Relaxed structures: Fm-3m TiN(100) on Fm-3m HgF2(100)

9 cells of TiN(100) on 5 of HgF2(100), with [01-1] along [01-3]; the film is strained by −2.4% and −2.4% in the plane and +1.0% along its normal. The learned potential PET-MAD placed the film on the substrate, for up to three pairs of terminations. DFT then relaxed up to 6 Å on each side of the interface, with the rest of the substrate held and the rest of the film rigid, and the same atoms of each slab alone.

The interface (80 F, 40 Hg, 54 N and 54 Ti atoms), relaxed in r2SCAN+rVV10:
228
Lattice="3.9174 7.8347 0 -7.8347 3.9174 0 0 0 48" pbc="T T F"
F -5.895 4.427 6.801
F -1.977 4.427 6.801
F 1.94 4.427 6.801
F -1.977 8.344 6.801
F 1.94 8.344 6.801
Hg -1.966 2.237 7.928
Hg -5.883 6.154 7.928
Hg -1.966 6.154 7.928
Hg 1.951 6.154 7.928
Hg -1.966 10.072 7.928
F -0.007 1.932 9.351
F -5.882 3.822 9.399
F -1.964 3.822 9.399
F -3.925 5.849 9.351
F -0.007 5.849 9.351
F -5.882 7.74 9.399
F -1.964 7.74 9.399
F 1.953 7.74 9.399
F -3.925 9.766 9.351
F -0.007 9.766 9.351
Hg -3.919 3.913 10.753
Hg -0.002 3.914 10.753
Hg -3.919 7.831 10.753
Hg -0.002 7.831 10.753
Hg 3.916 7.831 10.753
F -3.917 1.959 12.134
F 0 1.959 12.134
F -5.876 3.917 12.134
F -1.959 3.917 12.134
F 1.959 3.917 12.134
F -3.917 5.876 12.134
F 0 5.876 12.134
F -1.959 7.835 12.134
F 1.959 7.835 12.134
F -3.917 9.793 12.134
Hg -1.959 1.959 13.519
Hg -5.876 5.876 13.519
Hg -1.959 5.876 13.519
Hg 1.959 5.876 13.519
Hg -1.959 9.793 13.519
F -3.917 1.959 14.904
F 0 1.959 14.904
F -5.876 3.917 14.904
F -1.959 3.917 14.904
F 1.959 3.917 14.904
F -3.917 5.876 14.904
F 0 5.876 14.904
F -1.959 7.835 14.904
F 1.959 7.835 14.904
F -3.917 9.793 14.904
Hg 0 0 16.289
Hg -3.917 3.917 16.289
Hg 0 3.917 16.289
Hg -3.917 7.835 16.289
Hg 0 7.835 16.289
F -3.917 1.959 17.674
F 0 1.959 17.674
F -5.876 3.917 17.674
F -1.959 3.917 17.674
F 1.959 3.917 17.674
F -3.917 5.876 17.674
F 0 5.876 17.674
F -1.959 7.835 17.674
F 1.959 7.835 17.674
F -3.917 9.793 17.674
Hg -1.959 1.959 19.059
Hg -5.876 5.876 19.059
Hg -1.959 5.876 19.059
Hg 1.959 5.876 19.059
Hg -1.959 9.793 19.059
F -3.917 1.959 20.444
F 0 1.959 20.444
F -5.876 3.917 20.444
F -1.959 3.917 20.444
F 1.959 3.917 20.444
F -3.917 5.876 20.444
F 0 5.876 20.444
F -1.959 7.835 20.444
F 1.959 7.835 20.444
F -3.917 9.793 20.444
Hg 0 0 21.829
Hg -3.917 3.917 21.829
Hg 0 3.917 21.829
Hg -3.917 7.835 21.829
Hg 0 7.835 21.829
F -5.869 3.887 23.145
F -3.875 5.867 23.142
F -0.009 5.863 23.142
F -3.895 1.963 23.191
F -0.024 1.979 23.164
F -5.851 7.841 23.225
F -1.955 7.88 23.212
F 1.962 7.882 23.197
F -3.906 9.801 23.206
F -1.962 3.884 23.425
Hg -5.899 5.85 24.474
Hg -1.979 5.873 24.587
Hg 2.049 6.013 24.559
Hg -1.893 9.801 24.597
Hg -2.045 1.919 24.697
F -5.961 3.986 25.84
F -4.023 5.876 25.837
F 0.087 5.96 25.779
F -0.05 2.096 25.851
F -3.928 1.999 26.017
F 1.923 4.018 25.955
F -1.793 7.741 25.971
F -3.809 9.852 25.967
F 2.061 7.877 26.075
F -2.047 4.22 26.508
Hg -3.855 7.831 26.886
Hg -0.032 4.035 27.072
Hg -4.558 3.463 27.746
Hg -7.561 4.386 27.687
Hg 0.321 7.399 27.692
F -2.021 2.199 28.361
F 1.661 3.41 28.535
F -3.414 6.115 28.52
F -2.275 8.695 28.527
F -4.897 9.718 28.471
Ti -2.2 2.115 30.123
Ti -3.505 6.046 30.331
Ti 3.006 6.014 30.253
Ti -2.213 8.65 30.346
Ti -6.117 7.329 30.415
Ti 0.395 0.791 30.452
N -0.269 2.761 30.516
Ti -4.788 3.432 30.467
N -2.837 4.063 30.523
N -5.465 5.377 30.519
N 1.049 5.376 30.528
N -1.552 6.68 30.541
Ti 0.402 7.341 30.476
N -4.166 7.989 30.543
N 2.354 7.996 30.498
N -0.224 9.305 30.512
N -2.866 10.594 30.528
Ti -0.908 4.722 30.639
N -2.205 2.116 32.608
Ti -0.27 2.724 32.646
N -4.831 3.419 32.582
N 1.696 3.417 32.578
N -7.417 4.714 32.574
N -0.892 4.731 32.597
Ti -5.453 5.396 32.641
Ti 1.119 5.387 32.644
N -3.505 6.02 32.587
N 3.019 6.04 32.577
Ti -1.589 6.724 32.65
N 0.397 7.324 32.587
Ti 2.357 8.008 32.638
N -2.194 8.654 32.578
Ti -0.217 9.303 32.637
Ti -2.88 10.579 32.624
Ti -2.874 4.044 32.655
Ti -4.163 7.986 32.664
Ti 0.39 0.814 34.727
Ti -4.799 3.417 34.728
Ti -0.905 4.717 34.716
Ti -6.107 7.336 34.735
Ti 0.416 7.349 34.727
Ti -2.215 8.631 34.746
Ti -2.205 2.106 34.78
N -0.242 2.768 34.782
N -2.857 4.074 34.784
N -5.475 5.367 34.784
N 1.054 5.377 34.784
Ti -3.516 6.042 34.753
N -1.546 6.68 34.787
N -4.163 7.993 34.784
N 2.369 7.982 34.778
N -0.254 9.296 34.781
Ti -4.819 9.938 34.758
N -2.853 10.606 34.783
N -2.204 2.111 36.874
Ti -0.246 2.766 36.907
N -4.816 3.417 36.874
Ti -2.858 4.072 36.907
N -7.428 4.723 36.874
N -0.899 4.723 36.874
Ti -5.47 5.377 36.907
Ti 1.059 5.377 36.907
N -3.51 6.028 36.874
Ti -1.552 6.683 36.907
N -6.122 7.334 36.874
N 0.407 7.334 36.874
Ti -4.164 7.989 36.907
Ti 2.365 7.989 36.907
N -2.204 8.64 36.874
Ti -0.246 9.295 36.907
N -4.816 9.946 36.874
Ti -2.858 10.601 36.907
Ti -2.208 2.111 38.999
N -0.247 2.763 39.022
Ti -4.819 3.417 38.999
N -2.859 4.069 39.022
Ti -7.431 4.722 38.999
Ti -0.902 4.722 38.999
N -5.471 5.375 39.022
N 1.058 5.375 39.022
Ti -3.514 6.028 38.999
N -1.553 6.68 39.022
Ti -6.125 7.334 38.999
Ti 0.404 7.334 38.999
N -4.165 7.986 39.022
N 2.364 7.986 39.022
Ti -2.208 8.64 38.999
N -0.247 9.292 39.022
Ti -4.819 9.945 38.999
N -2.859 10.598 39.022
Ti -0.248 2.764 41.026
Ti -2.859 4.07 41.026
Ti -5.471 5.375 41.026
Ti 1.058 5.375 41.026
Ti -1.554 6.681 41.026
Ti -4.165 7.987 41.026
Ti 2.364 7.987 41.026
Ti -0.248 9.293 41.026
Ti -2.859 10.598 41.026
N -2.206 2.112 41.237
N -4.818 3.418 41.237
N -7.429 4.724 41.237
N -0.901 4.724 41.237
N -3.512 6.029 41.237
N -6.124 7.335 41.237
N 0.405 7.335 41.237
N -2.206 8.641 41.237
N -4.818 9.947 41.237

The strained slab of Fm-3m TiN(100) alone (54 N and 54 Ti atoms), relaxed in r2SCAN+rVV10:
108
Lattice="3.9174 7.8347 0 -7.8347 3.9174 0 0 0 24" pbc="T T F"
N -0.227 2.77 6.615
N -2.838 4.076 6.615
N -5.45 5.382 6.615
N 1.079 5.382 6.615
N -1.533 6.688 6.615
N -4.144 7.993 6.615
N 2.385 7.993 6.615
N -0.227 9.299 6.615
N -2.838 10.605 6.615
Ti -2.186 2.117 6.812
Ti -4.797 3.423 6.812
Ti -7.409 4.729 6.812
Ti -0.88 4.729 6.812
Ti -3.491 6.035 6.812
Ti -6.103 7.34 6.812
Ti 0.426 7.34 6.812
Ti -2.186 8.646 6.812
Ti -4.797 9.952 6.812
N -2.185 2.117 8.796
N -4.797 3.423 8.796
N -7.409 4.729 8.796
N -0.88 4.729 8.796
N -3.491 6.035 8.796
N -6.103 7.341 8.796
N 0.426 7.341 8.796
N -2.186 8.646 8.796
N -4.797 9.952 8.796
Ti -0.227 2.771 8.866
Ti -2.838 4.076 8.866
Ti -5.45 5.381 8.866
Ti 1.079 5.382 8.866
Ti -1.532 6.688 8.866
Ti -4.144 7.994 8.866
Ti 2.385 7.993 8.866
Ti -0.227 9.299 8.866
Ti -2.838 10.605 8.866
Ti -2.186 2.117 10.909
Ti -4.797 3.423 10.909
Ti -7.409 4.729 10.909
Ti -0.88 4.729 10.909
Ti -3.491 6.035 10.909
Ti -6.103 7.34 10.909
Ti 0.426 7.34 10.909
Ti -2.185 8.646 10.909
Ti -4.797 9.952 10.909
N -0.227 2.77 10.975
N -2.838 4.076 10.975
N -5.45 5.382 10.975
N 1.079 5.382 10.975
N -1.533 6.688 10.975
N -4.144 7.993 10.975
N 2.385 7.994 10.975
N -0.227 9.299 10.975
N -2.838 10.605 10.975
N -2.185 2.116 13.053
Ti -0.227 2.771 13.086
N -4.796 3.422 13.053
Ti -2.838 4.077 13.086
N -7.408 4.728 13.053
N -0.879 4.728 13.053
Ti -5.45 5.382 13.086
Ti 1.079 5.383 13.086
N -3.49 6.034 13.053
Ti -1.533 6.688 13.086
N -6.102 7.339 13.053
N 0.427 7.339 13.053
Ti -4.144 7.994 13.086
Ti 2.385 7.994 13.086
N -2.185 8.645 13.053
Ti -0.227 9.3 13.086
N -4.796 9.951 13.053
Ti -2.838 10.606 13.086
Ti -2.188 2.116 15.177
N -0.228 2.768 15.2
Ti -4.8 3.422 15.177
N -2.839 4.074 15.2
Ti -7.411 4.727 15.177
Ti -0.882 4.727 15.177
N -5.451 5.38 15.2
N 1.078 5.38 15.2
Ti -3.494 6.033 15.177
N -1.534 6.686 15.2
Ti -6.105 7.339 15.177
Ti 0.423 7.339 15.177
N -4.145 7.991 15.2
N 2.384 7.991 15.2
Ti -2.188 8.645 15.177
N -0.228 9.297 15.2
Ti -4.8 9.951 15.177
N -2.839 10.603 15.2
Ti -0.228 2.769 17.205
Ti -2.84 4.075 17.205
Ti -5.451 5.38 17.205
Ti 1.078 5.381 17.205
Ti -1.534 6.686 17.205
Ti -4.146 7.992 17.205
Ti 2.383 7.992 17.205
Ti -0.228 9.298 17.205
Ti -2.84 10.604 17.205
N -2.187 2.117 17.416
N -4.798 3.423 17.416
N -7.41 4.729 17.416
N -0.881 4.729 17.416
N -3.493 6.035 17.416
N -6.104 7.34 17.416
N 0.425 7.34 17.416
N -2.187 8.646 17.416
N -4.798 9.952 17.416
